Relaxed structures from a DFT study of an N vacancy near the interface of Al2O3 on GaN(0001)

They can include metastable forms and reference structures, such as a clean host or a free molecule. Learned potentials proposed many of the starting structures, and made any amorphous part.

A periodic cell (Al52Ga75H4N74O79, charge -1), relaxed in r2SCAN:
284
Lattice="11.4785 0 0 -0.4415 11.47 0 -0.3313 -0.3754 23.6772" pbc="T T T"
N 0.767 10.082 0.042
N 8.68 2.491 0.142
N 2.473 4 0.05
N 10.929 4.793 0.136
N 7.823 5.438 0.073
N 6.537 0.166 0.231
N 0.294 1.69 0.19
N 4.742 6.259 0.168
N 6.949 8.528 0.18
N 3.896 9.365 0.198
N 1.676 7.064 0.26
N 10.02 7.827 0.312
N 9.12 10.906 0.317
Ga 5.12 1.458 0.612
Ga 2.125 2.191 0.689
Ga 7.14 3.681 0.736
Ga 4.263 4.457 0.703
Ga 2.523 10.62 0.747
Ga 10.434 3.019 0.79
Ga 1.204 5.244 0.807
Ga 9.539 5.988 0.833
Ga 6.559 6.705 0.819
Ga 3.482 7.567 0.829
Ga 0.325 8.351 0.847
Ga 5.667 9.822 0.842
Ga 10.943 11.34 0.811
Ga 8.277 0.779 0.905
Ga 8.668 9.089 0.912
N 5.171 1.4 2.606
N 2.123 2.198 2.659
N 10.562 2.994 2.727
N 4.288 4.494 2.665
N 1.26 5.277 2.745
N 2.548 10.619 2.709
N 8.296 0.841 2.828
N 9.673 6.055 2.769
N 6.62 6.673 2.777
N 3.478 7.563 2.762
N 0.378 8.342 2.777
N 8.731 9.13 2.831
N 5.689 9.84 2.776
N 10.957 11.383 2.751
Ga 5.78 3.244 3.011
Ga 3.448 0.942 3.327
Ga 2.571 3.969 3.349
Ga 4.808 6.243 3.347
Ga 6.531 0.21 3.357
Ga 0.369 1.706 3.361
Ga 10.983 4.771 3.394
Ga 1.705 7.052 3.393
Ga 10.076 7.832 3.403
Ga 6.988 8.513 3.417
Ga 3.895 9.364 3.37
Ga 0.805 10.122 3.406
Ga 9.165 10.953 3.412
Ga 8.74 2.745 3.465
Ga 7.995 5.294 3.458
N 5.722 3.241 5.159
N 6.546 0.186 5.311
N 3.456 0.946 5.291
N 0.379 1.698 5.325
N 2.576 3.984 5.312
N 4.789 6.294 5.306
N 1.691 7.05 5.345
N 3.889 9.361 5.324
N 8.793 2.463 5.424
N 10.98 4.757 5.358
N 7.891 5.548 5.409
N 10.094 7.821 5.356
N 6.989 8.592 5.359
N 0.81 10.117 5.353
N 9.207 10.887 5.359
Ga 5.232 1.49 5.885
Ga 4.38 4.479 5.865
Ga 3.463 7.566 5.944
Ga 5.658 9.881 5.949
Ga -0.066 -0.075 5.996
Ga 8.313 0.686 5.973
Ga 2.138 2.204 5.966
Ga 10.553 2.971 6.008
Ga 7.438 3.744 5.957
Ga 1.265 5.263 5.986
Ga 9.655 6.038 5.996
Ga 6.555 6.803 5.962
Ga 0.375 8.331 5.99
Ga 8.768 9.098 5.977
Ga 2.575 10.642 5.967
N 4.346 4.507 7.837
N 8.314 0.666 7.933
N 5.201 1.466 7.86
N 2.121 2.203 7.933
N 7.433 3.743 7.92
N 9.643 6.028 7.946
N 6.558 6.824 7.914
N 3.45 7.575 7.899
N 0.373 8.319 7.949
N 8.787 9.095 7.933
N 5.652 9.888 7.903
N 2.557 10.635 7.92
N -0.052 -0.091 7.957
N 10.553 2.958 7.971
N 1.248 5.264 7.964
Ga 6.526 0.213 8.54
Ga 8.759 2.455 8.539
Ga 5.656 3.237 8.5
Ga 2.606 3.981 8.526
Ga 4.788 6.294 8.478
Ga 6.996 8.625 8.516
Ga 3.886 9.367 8.531
Ga 3.455 0.939 8.564
Ga 0.378 1.671 8.636
Ga 10.936 4.753 8.593
Ga 7.865 5.533 8.554
Ga 1.701 7.06 8.573
Ga 10.09 7.797 8.594
Ga 0.815 10.091 8.612
Ga 9.215 10.884 8.583
N 5.643 3.257 10.432
N 4.794 6.319 10.409
N 6.5 0.257 10.493
N 3.418 0.929 10.529
N 8.755 2.457 10.485
N 2.619 3.978 10.498
N 7.831 5.538 10.525
N 7.004 8.674 10.452
N 3.869 9.38 10.476
N 9.236 10.892 10.533
N 0.365 1.637 10.635
N 10.894 4.747 10.569
N 1.713 7.032 10.563
N 10.086 7.761 10.55
N 0.819 10.024 10.582
Ga 7.405 3.723 11.049
Ga 1.244 5.217 11.004
Ga 10.489 2.929 11.143
Ga 4.391 4.559 11.069
Ga 6.526 6.874 11.062
Ga 3.506 7.591 11.076
Ga 8.788 9.117 11.094
Ga 5.647 9.932 11.053
Ga 8.292 0.674 11.172
Ga 5.163 1.523 11.162
Ga 2.143 2.215 11.198
Ga 2.555 10.618 11.204
Ga 9.55 6.024 11.276
Ga 0.356 8.241 11.255
Ga -0.493 11.274 11.302
H 8.31 0.611 12.707
O 1.105 5.028 12.837
O 6.589 7.387 12.832
O 4.806 1.919 12.943
O 7.315 3.371 12.876
O 4.764 4.77 12.925
O 3.893 7.519 12.881
O 9.079 8.971 12.927
O 5.347 10.013 12.871
O 1.847 2.456 13.039
O 10.398 3 13.088
O 9.038 6.135 13.138
O -0.241 10.711 13.101
O 2.562 10.841 13.094
O 0.227 7.854 13.165
Al 5.6 3.3 13.748
Al 8.147 7.678 13.661
Al 0.514 3.588 13.787
Al 5.304 8.396 13.797
Al 8.724 2.905 13.886
Al 4.036 6.079 13.906
Al 0.838 6.378 13.937
Al 4.175 10.911 13.93
Al 10.572 9.208 14.073
Al 1.134 11.134 14.32
Al 2.836 2.393 14.53
O 2.436 6.196 14.744
O 8.641 1.331 14.75
O -0.289 5.239 14.832
O 6.963 8.628 14.848
Al 9.337 5.738 14.917
O 5.521 0.481 15.024
O 4.12 3.567 15.011
O 4.26 9.432 14.961
O 5.079 6.867 15.06
O 9.631 7.63 15.104
O 3.032 0.742 15.228
O 0.415 0.781 15.188
O 6.646 2.978 15.23
O 8.962 4.025 15.181
O 0.7 9.61 15.234
O 9.435 10.257 15.219
Al 10.14 0.514 15.368
O 1.358 3.143 15.351
Al 7.013 1.18 15.599
O 7.518 5.947 15.667
Al 7.952 9.649 15.938
Al 6.493 7.328 16.127
Al 7.442 4.227 16.292
Al 4.481 0.848 16.516
Al 2.435 6.507 16.486
Al 0.615 1.997 16.64
Al -0.151 5.108 16.64
Al 4.075 9.169 16.65
O 7.235 11.095 16.559
Al 4.32 3.948 16.744
O 10.307 1.488 16.822
O 0.74 6.578 16.842
O 2.605 8.223 16.826
Al 0.955 9.034 16.882
O 9.727 5.837 16.961
Al 9.594 7.619 17.023
O 7.95 8.284 17.081
O 6.135 1.446 17.217
O 3.785 2.361 17.317
O 5.899 4.519 17.378
O 3.199 5.216 17.4
O 5.323 8.064 17.352
O 10.736 8.909 17.434
O 0.019 3.594 17.499
O 3.976 10.751 17.458
O 8.488 3.827 17.768
Al 9.513 2.451 18.031
Al 7.119 0.355 18.085
O 1.469 1.397 18.127
O 1.52 9.825 18.46
Al 9.038 5.368 18.697
O 8.472 1.172 18.755
Al 3.261 2.315 19.022
O 9.666 7.238 19.004
Al 5.053 7.681 19.066
Al 10.237 9.309 19.116
Al 1.502 -0.04 19.183
Al 5.873 4.65 19.216
O 2.102 3.701 19.337
O 5.884 10.786 19.264
O -0.668 11.028 19.288
Al 0.28 3.49 19.376
O 10.683 4.983 19.427
Al 2.896 5.332 19.371
O 4.616 6.017 19.403
O 1.633 6.651 19.447
O 3.719 8.806 19.422
O 8.649 10.12 19.375
Al 4.068 10.639 19.361
O 10.531 2.212 19.491
O 3.359 0.561 19.564
Al 9.835 0.509 19.7
O 4.784 3.274 19.67
O 7.522 5.215 19.701
Al 1.913 8.449 19.661
Al -0.235 6.678 19.832
Al 7.086 9.681 19.894
O 6.477 8.087 19.95
O 0.077 8.512 20.096
O 1.535 -0.311 21.115
O 6.723 2.104 21.294
O 0.49 3.645 21.293
O 3.022 5.138 21.297
O 3.941 10.617 21.322
O 9.291 0.636 21.432
O 3.27 2.255 21.423
Al 5.206 2.928 21.51
O 5.786 4.787 21.496
O 2.015 8.638 21.48
O 8.942 3.86 21.585
O 10.747 6.322 21.564
Al 3.103 0.439 21.659
Al 7.576 5.113 21.676
O 4.804 7.642 21.747
O 7.211 9.748 21.662
Al 2.186 3.642 21.843
O 7.991 6.902 21.753
O 9.984 9.263 21.764
Al 0.44 9.578 21.776
Al 8.307 2.149 21.933
Al 10.576 4.524 21.944
Al 6.605 8.054 21.921
Al 4.458 5.892 21.99
Al 3.64 9.002 22.025
Al 9.594 7.524 22.17
Al 8.728 10.486 22.177
H -0.064 1.289 22.847
H 6.286 -0.259 22.891
H 1.347 6.72 22.917
N 5.109 2.827 23.467
N 3.039 0.494 23.619

A periodic cell (Al52Ga75H4N74O79, net moment 1 μB), relaxed in r2SCAN:
284
Lattice="11.4785 0 0 -0.4415 11.47 0 -0.3313 -0.3754 23.6772" pbc="T T T"
N 0.777 10.086 0.039
N 8.703 2.478 0.122
N 2.497 4.004 0.068
N 10.938 4.792 0.125
N 7.839 5.466 0.063
N 6.536 0.17 0.232
N 0.309 1.693 0.19
N 4.744 6.262 0.168
N 6.955 8.537 0.168
N 3.9 9.366 0.192
N 1.678 7.065 0.253
N 10.028 7.828 0.303
N 9.133 10.901 0.302
Ga 5.134 1.466 0.642
Ga 7.231 3.706 0.617
Ga 2.138 2.193 0.694
Ga 4.281 4.467 0.727
Ga 2.532 10.622 0.744
Ga 10.452 3.02 0.775
Ga 1.212 5.246 0.801
Ga 9.558 5.995 0.816
Ga 6.553 6.728 0.797
Ga 3.48 7.572 0.82
Ga 0.332 8.355 0.838
Ga 5.667 9.823 0.832
Ga 10.953 11.34 0.802
Ga 8.285 0.757 0.877
Ga 8.674 9.088 0.898
N 5.19 1.432 2.634
N 2.115 2.204 2.664
N 10.52 2.991 2.721
N 4.316 4.49 2.688
N 1.249 5.271 2.742
N 2.548 10.625 2.708
N 10.955 11.383 2.743
N 8.29 0.792 2.804
N 9.637 6.027 2.76
N 6.586 6.711 2.758
N 3.462 7.563 2.756
N 0.365 8.336 2.771
N 8.727 9.117 2.819
N 5.674 9.845 2.768
Ga 5.73 3.235 3.196
Ga 3.44 0.945 3.336
Ga 6.523 0.195 3.365
Ga 0.358 1.704 3.361
Ga 8.726 2.628 3.434
Ga 2.565 3.973 3.356
Ga 10.968 4.763 3.394
Ga 7.918 5.382 3.422
Ga 4.787 6.262 3.355
Ga 1.691 7.05 3.394
Ga 10.066 7.821 3.398
Ga 6.977 8.537 3.414
Ga 3.883 9.362 3.371
Ga 0.802 10.12 3.404
Ga 9.174 10.927 3.407
N 5.692 3.234 5.217
N 6.535 0.183 5.312
N 3.443 0.943 5.294
N 0.364 1.698 5.319
N 2.562 3.984 5.313
N 10.965 4.753 5.349
N 4.776 6.293 5.308
N 1.679 7.046 5.341
N 10.079 7.813 5.346
N 3.88 9.359 5.321
N 0.798 10.113 5.347
N 8.767 2.468 5.384
N 7.872 5.529 5.367
N 6.979 8.588 5.353
N 9.197 10.886 5.351
Ga 5.211 1.466 5.918
Ga 4.349 4.492 5.897
Ga 3.448 7.568 5.949
Ga -0.075 -0.079 5.996
Ga 8.301 0.68 5.974
Ga 2.123 2.203 5.971
Ga 10.537 2.969 6
Ga 7.425 3.741 5.971
Ga 1.249 5.263 5.989
Ga 9.639 6.031 5.986
Ga 6.542 6.801 5.961
Ga 0.362 8.327 5.989
Ga 8.759 9.095 5.978
Ga 5.647 9.873 5.956
Ga 2.561 10.636 5.971
N 8.305 0.668 7.925
N 5.191 1.46 7.874
N 2.111 2.201 7.932
N 7.425 3.74 7.917
N 4.333 4.507 7.85
N 9.627 6.024 7.932
N 6.552 6.818 7.904
N 3.44 7.574 7.899
N 0.362 8.316 7.943
N 8.778 9.093 7.928
N 5.644 9.885 7.904
N 2.547 10.632 7.92
N -0.061 -0.093 7.952
N 10.538 2.955 7.957
N 1.235 5.261 7.96
Ga 8.751 2.452 8.546
Ga 5.646 3.235 8.508
Ga 2.591 3.979 8.535
Ga 4.78 6.297 8.484
Ga 6.989 8.621 8.518
Ga 3.876 9.365 8.537
Ga 6.52 0.208 8.55
Ga 3.441 0.936 8.574
Ga 0.366 1.67 8.635
Ga 10.923 4.751 8.589
Ga 7.856 5.532 8.561
Ga 1.691 7.058 8.575
Ga 10.08 7.793 8.592
Ga 0.805 10.087 8.613
Ga 9.207 10.881 8.583
N 5.639 3.256 10.433
N 4.789 6.32 10.409
N 6.999 8.67 10.449
N 6.495 0.253 10.498
N 3.411 0.928 10.532
N 8.75 2.454 10.485
N 2.612 3.977 10.5
N 7.824 5.536 10.524
N 10.08 7.757 10.545
N 3.863 9.378 10.477
N 9.228 10.89 10.53
N 0.358 1.637 10.631
N 10.887 4.746 10.562
N 1.707 7.031 10.56
N 0.812 10.022 10.578
Ga 1.237 5.217 11.004
Ga 10.485 2.929 11.144
Ga 7.401 3.721 11.052
Ga 4.386 4.559 11.07
Ga 6.519 6.872 11.067
Ga 3.499 7.589 11.082
Ga 8.782 9.114 11.094
Ga 5.642 9.927 11.057
Ga 8.287 0.671 11.178
Ga 5.156 1.522 11.168
Ga 2.136 2.215 11.203
Ga 2.549 10.616 11.204
Ga 9.545 6.023 11.276
Ga 0.35 8.241 11.254
Ga -0.5 11.273 11.3
H 8.31 0.612 12.711
O 1.108 5.032 12.836
O 6.587 7.387 12.833
O 4.8 1.931 12.944
O 7.319 3.371 12.876
O 4.773 4.778 12.916
O 3.886 7.511 12.885
O 9.078 8.968 12.924
O 5.343 10.002 12.873
O 1.841 2.459 13.044
O 10.398 3.003 13.083
O 9.036 6.135 13.134
O -0.244 10.713 13.097
O 2.562 10.842 13.09
O 0.228 7.858 13.163
Al 5.604 3.308 13.743
Al 8.144 7.677 13.661
Al 0.512 3.594 13.789
Al 5.299 8.387 13.801
Al 8.729 2.903 13.884
Al 4.03 6.071 13.913
Al 0.84 6.382 13.935
Al 4.173 10.901 13.931
Al 10.573 9.207 14.069
Al 1.136 11.143 14.309
Al 2.839 2.404 14.53
O 8.65 1.333 14.753
O -0.29 5.237 14.825
O 2.43 6.2 14.756
Al 9.339 5.737 14.91
O 6.965 8.624 14.851
O 5.529 0.473 15.015
O 4.116 3.595 14.995
O 4.253 9.425 14.966
O 5.081 6.862 15.061
O 9.644 7.626 15.102
O 3.037 0.748 15.222
O 0.416 0.788 15.178
O 6.646 2.979 15.228
O 8.972 4.02 15.183
O 0.71 9.627 15.233
O 9.44 10.249 15.219
Al 10.143 0.505 15.368
O 1.355 3.151 15.36
Al 7.018 1.178 15.593
O 7.526 5.945 15.656
Al 7.956 9.645 15.94
Al 6.498 7.323 16.125
Al 7.454 4.224 16.286
Al 4.491 0.843 16.501
Al 2.423 6.498 16.501
Al 0.617 1.983 16.636
Al -0.158 5.075 16.63
O 7.246 11.096 16.56
Al 4.333 3.962 16.725
Al 4.07 9.162 16.654
O 10.319 1.447 16.841
O 2.59 8.221 16.841
O 0.743 6.516 16.887
Al 0.97 9.088 16.887
O 9.728 5.83 16.961
Al 9.613 7.614 17.015
O 7.964 8.277 17.082
O 6.138 1.443 17.211
O 3.799 2.368 17.281
O 5.911 4.527 17.366
O 3.218 5.216 17.41
O 5.325 8.061 17.35
O 10.759 8.904 17.434
O -0.016 3.564 17.507
O 3.972 10.753 17.457
O 8.493 3.822 17.77
Al 9.542 2.456 18.028
Al 7.131 0.364 18.081
O 1.498 1.402 18.125
O 1.541 9.849 18.473
Al 9.049 5.365 18.69
O 8.479 1.186 18.761
Al 3.255 2.313 18.964
O 9.682 7.233 19.005
Al 5.061 7.682 19.064
Al 10.251 9.304 19.114
Al 1.514 -0.027 19.202
Al 5.875 4.644 19.192
O 2.109 3.69 19.341
O 5.892 10.794 19.259
O -0.651 11.025 19.296
Al 0.288 3.48 19.385
O 10.688 4.97 19.449
Al 2.91 5.326 19.37
O 4.631 6.016 19.416
O 3.733 8.812 19.428
O 8.663 10.123 19.371
Al 4.076 10.651 19.357
O 10.545 2.202 19.504
O 1.653 6.648 19.46
O 3.374 0.59 19.587
Al 9.845 0.503 19.687
O 4.782 3.276 19.659
O 7.522 5.212 19.697
Al 1.928 8.449 19.657
Al -0.215 6.674 19.823
O 6.486 8.09 19.947
Al 7.095 9.686 19.88
O 0.094 8.512 20.089
O 1.553 -0.29 21.13
O 6.718 2.104 21.325
O 0.511 3.632 21.307
O 3.031 5.135 21.301
O 3.958 10.624 21.325
O 9.301 0.633 21.423
O 3.343 2.274 21.503
Al 5.202 2.934 21.509
O 5.792 4.776 21.517
O 2.025 8.648 21.478
O 8.947 3.86 21.58
Al 7.585 5.121 21.631
O 10.766 6.324 21.563
Al 3.133 0.451 21.666
O 8.002 6.904 21.744
O 4.815 7.643 21.749
O 7.221 9.752 21.652
O 10.001 9.262 21.757
Al 0.454 9.586 21.768
Al 8.327 2.14 21.898
Al 2.208 3.643 21.856
Al 10.59 4.526 21.922
Al 6.615 8.059 21.904
Al 4.465 5.895 21.983
Al 3.651 9.006 22.015
Al 9.609 7.524 22.156
Al 8.742 10.481 22.159
H -0.044 1.295 22.845
H 6.262 -0.247 22.889
H 1.347 6.72 22.91
N 5.165 2.841 23.547
N 3.062 0.503 23.638

A periodic cell (Al52Ga75H4N74O79, charge -4, net moment 1 μB), relaxed in r2SCAN:
284
Lattice="11.4785 0 0 -0.4415 11.47 0 -0.3313 -0.3754 23.6772" pbc="T T T"
N 8.845 2.427 0.01
N 2.491 4.006 0.047
N 7.86 5.466 0.037
N 0.8 10.073 0.037
N 4.753 6.277 0.142
N 6.567 0.192 0.214
N 0.371 1.67 0.175
N 10.959 4.808 0.152
N 6.966 8.557 0.153
N 3.919 9.376 0.199
N 1.696 7.067 0.265
N 10.044 7.822 0.316
N 9.163 10.889 0.297
Ga 5.19 1.528 0.637
Ga 2.175 2.195 0.701
Ga 4.306 4.465 0.694
Ga 10.505 3 0.776
Ga 7.323 3.636 0.843
Ga 1.226 5.248 0.835
Ga 6.573 6.722 0.805
Ga 3.5 7.576 0.839
Ga 5.691 9.857 0.842
Ga 2.555 10.643 0.752
Ga 10.976 11.339 0.808
Ga 8.326 0.796 0.87
Ga 9.537 5.977 0.867
Ga 0.342 8.35 0.861
Ga 8.686 9.09 0.91
N 5.24 1.553 2.63
N 4.183 4.567 2.631
N 2.161 2.201 2.663
N 10.653 2.967 2.7
N 6.544 6.824 2.734
N 2.566 10.661 2.71
N 10.98 11.373 2.745
N 8.337 0.765 2.79
N 1.2 5.298 2.762
N 9.548 6.003 2.794
N 3.448 7.602 2.767
N 0.353 8.339 2.787
N 8.737 9.119 2.825
N 5.674 9.917 2.771
Ga 5.827 3.522 3.145
Ga 6.546 0.287 3.347
Ga 3.519 0.996 3.33
Ga 8.732 2.735 3.282
Ga 2.528 3.993 3.347
Ga 4.791 6.272 3.334
Ga 0.411 1.692 3.36
Ga 10.907 4.756 3.386
Ga 1.687 7.058 3.398
Ga 10.032 7.781 3.398
Ga 6.966 8.577 3.402
Ga 3.898 9.393 3.367
Ga 0.82 10.123 3.403
Ga 9.185 10.931 3.402
Ga 7.712 5.201 3.457
N 6.537 0.198 5.316
N 3.448 0.942 5.301
N 0.378 1.692 5.329
N 5.654 3.223 5.315
N 2.551 3.99 5.319
N 4.766 6.297 5.311
N 3.883 9.367 5.327
N 8.774 2.461 5.375
N 10.955 4.753 5.357
N 7.867 5.544 5.438
N 1.678 7.051 5.353
N 10.078 7.814 5.356
N 6.975 8.6 5.357
N 0.804 10.112 5.353
N 9.205 10.882 5.358
Ga 5.211 1.478 5.935
Ga 7.417 3.728 5.943
Ga 4.347 4.489 5.904
Ga 3.451 7.571 5.943
Ga 5.653 9.893 5.944
Ga -0.072 -0.077 5.991
Ga 8.311 0.701 5.951
Ga 2.131 2.207 5.967
Ga 10.518 2.959 5.975
Ga 1.236 5.26 5.979
Ga 9.623 6.026 5.981
Ga 6.537 6.802 5.956
Ga 0.356 8.328 5.984
Ga 8.756 9.095 5.969
Ga 2.566 10.644 5.965
N 8.302 0.662 7.931
N 5.183 1.446 7.913
N 2.112 2.2 7.944
N 7.422 3.734 7.936
N 4.317 4.517 7.881
N 9.629 6.025 7.95
N 6.537 6.825 7.923
N 3.434 7.579 7.91
N 8.774 9.09 7.935
N 5.64 9.887 7.909
N 2.543 10.633 7.928
N -0.063 -0.094 7.96
N 10.537 2.951 7.962
N 1.229 5.261 7.967
N 0.356 8.318 7.95
Ga 8.746 2.45 8.534
Ga 5.641 3.236 8.498
Ga 2.581 3.98 8.542
Ga 7.85 5.527 8.542
Ga 4.77 6.298 8.493
Ga 6.983 8.622 8.511
Ga 3.874 9.368 8.534
Ga 6.523 0.206 8.55
Ga 3.436 0.933 8.584
Ga 0.364 1.673 8.631
Ga 10.919 4.745 8.584
Ga 1.684 7.055 8.57
Ga 10.076 7.789 8.589
Ga 0.803 10.087 8.611
Ga 9.202 10.881 8.573
N 5.628 3.255 10.448
N 4.78 6.316 10.433
N 6.497 0.248 10.509
N 8.741 2.449 10.494
N 2.602 3.969 10.522
N 7.816 5.534 10.53
N 6.993 8.67 10.456
N 3.86 9.379 10.491
N 9.226 10.885 10.531
N 3.405 0.924 10.555
N 0.352 1.633 10.647
N 10.877 4.738 10.572
N 1.699 7.025 10.574
N 10.074 7.754 10.557
N 0.812 10.019 10.59
Ga 7.392 3.719 11.05
Ga 1.223 5.209 11.004
Ga 10.474 2.923 11.143
Ga 4.373 4.553 11.082
Ga 6.517 6.872 11.057
Ga 3.487 7.589 11.08
Ga 8.779 9.111 11.084
Ga 5.639 9.928 11.055
Ga 8.288 0.666 11.173
Ga 5.157 1.516 11.165
Ga 2.126 2.21 11.216
Ga 2.543 10.616 11.218
Ga 9.536 6.014 11.275
Ga 0.344 8.236 11.257
Ga -0.504 11.27 11.296
H 8.311 0.598 12.709
O 1.08 5.011 12.845
O 6.571 7.385 12.836
O 7.294 3.372 12.889
O 3.877 7.522 12.893
O 9.064 8.967 12.927
O 5.351 10.012 12.884
O 4.827 1.881 12.962
O 4.727 4.745 12.965
O 1.836 2.449 13.074
O 10.375 2.986 13.105
O -0.253 10.692 13.101
O 2.557 10.859 13.125
O 9.004 6.126 13.156
O 0.21 7.849 13.19
Al 8.132 7.674 13.654
Al 5.581 3.278 13.767
Al 0.487 3.575 13.794
Al 5.292 8.391 13.798
Al 8.701 2.9 13.89
Al 4.015 6.082 13.912
Al 0.814 6.362 13.938
Al 4.182 10.913 13.934
Al 10.56 9.199 14.064
Al 1.116 11.147 14.312
Al 2.795 2.397 14.582
O 2.414 6.181 14.748
O 8.606 1.323 14.752
O -0.319 5.231 14.832
Al 9.31 5.73 14.927
O 6.953 8.617 14.853
O 4.255 9.425 14.963
O 5.475 0.482 15.064
O 0.375 0.802 15.135
O 4.11 3.513 15.072
O 5.066 6.866 15.062
O 9.617 7.625 15.107
O 6.633 2.97 15.247
O 8.946 4.011 15.195
O 0.697 9.639 15.239
O 9.418 10.243 15.216
Al 10.109 0.502 15.341
O 2.978 0.765 15.3
O 1.318 3.159 15.384
Al 6.981 1.172 15.613
O 7.49 5.923 15.691
Al 7.939 9.639 15.945
Al 6.482 7.317 16.128
Al 7.429 4.205 16.321
Al 2.414 6.477 16.494
Al 4.442 0.855 16.576
Al 0.583 1.946 16.634
Al -0.186 5.049 16.636
Al 4.062 9.147 16.648
O 7.211 11.082 16.556
O 10.283 1.41 16.823
Al 4.313 3.908 16.805
O 2.577 8.204 16.8
O 9.707 5.832 16.946
O 0.743 6.468 16.896
Al 0.968 9.087 16.882
Al 9.598 7.613 17.018
O 7.947 8.269 17.078
O 6.128 1.442 17.238
O 5.315 8.046 17.349
O 5.901 4.477 17.425
O 3.238 5.229 17.401
O 10.759 8.89 17.415
O 3.785 2.353 17.453
O -0.101 3.519 17.488
O 3.985 10.723 17.454
O 8.494 3.815 17.777
Al 9.573 2.467 18.013
Al 7.136 0.362 18.091
O 1.411 1.337 18.087
O 1.542 9.817 18.45
O 8.5 1.18 18.728
Al 9.047 5.368 18.686
O 9.684 7.256 18.983
Al 5.063 7.674 19.071
Al 10.247 9.277 19.108
Al 1.518 -0.052 19.174
Al 3.294 2.327 19.216
O 2.084 3.734 19.255
Al 5.901 4.663 19.26
O 8.656 10.102 19.293
O 5.898 10.789 19.262
O -0.649 10.988 19.268
Al 0.283 3.496 19.386
O 10.714 5.006 19.362
Al 2.898 5.336 19.365
O 4.627 6.011 19.409
O 1.661 6.658 19.445
O 3.729 8.796 19.399
Al 4.082 10.623 19.359
O 3.367 0.512 19.517
O 10.55 2.201 19.505
Al 9.863 0.483 19.644
O 7.55 5.25 19.684
Al 1.93 8.448 19.661
O 4.825 3.274 19.786
Al -0.211 6.678 19.808
O 6.492 8.093 19.93
Al 7.111 9.681 19.872
O 0.105 8.499 20.075
O 1.1 11.111 21.098
O 2.972 2.188 21.231
O 6.879 2.16 21.208
O 0.491 3.712 21.271
O 3.044 5.118 21.278
O 3.943 10.611 21.31
O 9.356 0.592 21.362
O 9.007 3.917 21.548
O 5.854 4.852 21.477
O 10.771 6.34 21.541
O 2.038 8.617 21.477
Al 5.43 3.011 21.552
O 7.25 9.76 21.63
Al 3.076 0.429 21.666
Al 7.641 5.155 21.716
O 8.026 6.945 21.724
O 4.82 7.655 21.72
O 10.014 9.254 21.734
Al 0.46 9.555 21.782
Al 8.457 2.158 21.86
Al 2.171 3.646 21.861
Al 6.626 8.075 21.917
Al 10.609 4.566 21.986
Al 4.47 5.902 21.978
Al 3.655 9.005 22.037
Al 9.623 7.532 22.181
Al 8.768 10.486 22.167
H 0.013 1.262 22.832
H 6.288 -0.225 22.873
H 1.365 6.72 22.923
N 5.107 2.84 23.387
N 3.094 0.513 23.614
